Relaxed crystal structures

LiVN (F-43m), relaxed in r2SCAN:
{"group": "F-43m", "cell": {"a": 4.826}, "sites": [["V", "4a", 0, 0, 0], ["Li", "4b", 0.5, 0.5, 0.5], ["N", "4c", 0.25, 0.25, 0.25]]}

MnV2N3 (Amm2), relaxed in PBEsol:
{"group": "Amm2", "cell": {"a": 7.772, "b": 2.723, "c": 4.729}, "sites": [["Mn", "2a", 0, 0, 0], ["V", "4c", 0.3303, 0, 0.0408], ["N", "2b", 0.5, 0, 0.3734], ["N", "4c", 0.1723, 0, 0.3758]]}

FeV2N3 (P-6m2), relaxed in PBEsol:
{"group": "P-6m2", "cell": {"a": 2.718, "c": 7.767}, "sites": [["Fe", "1a", 0, 0, 0], ["V", "2g", 0, 0, 0.3296], ["N", "2h", "1/3", "2/3", 0.1725], ["N", "1d", "1/3", "2/3", 0.5]]}

CoV2N3 (Amm2), relaxed in PBEsol:
{"group": "Amm2", "cell": {"a": 7.76, "b": 2.746, "c": 4.725}, "sites": [["Co", "2a", 0, 0, 0], ["V", "4c", 0.3284, 0, 0.0606], ["N", "2b", 0.5, 0, 0.7258], ["N", "4c", 0.1794, 0, 0.7296]]}

CoV2N3 (R-3m), relaxed in PBEsol:
{"group": "R-3m", "cell": {"a": 2.756, "c": 22.213}, "sites": [["Co", "3a", 0, 0, 0], ["V", "6c", 0, 0, 0.1092], ["N", "3b", 0, 0, 0.5], ["N", "6c", 0, 0, 0.3866]]}
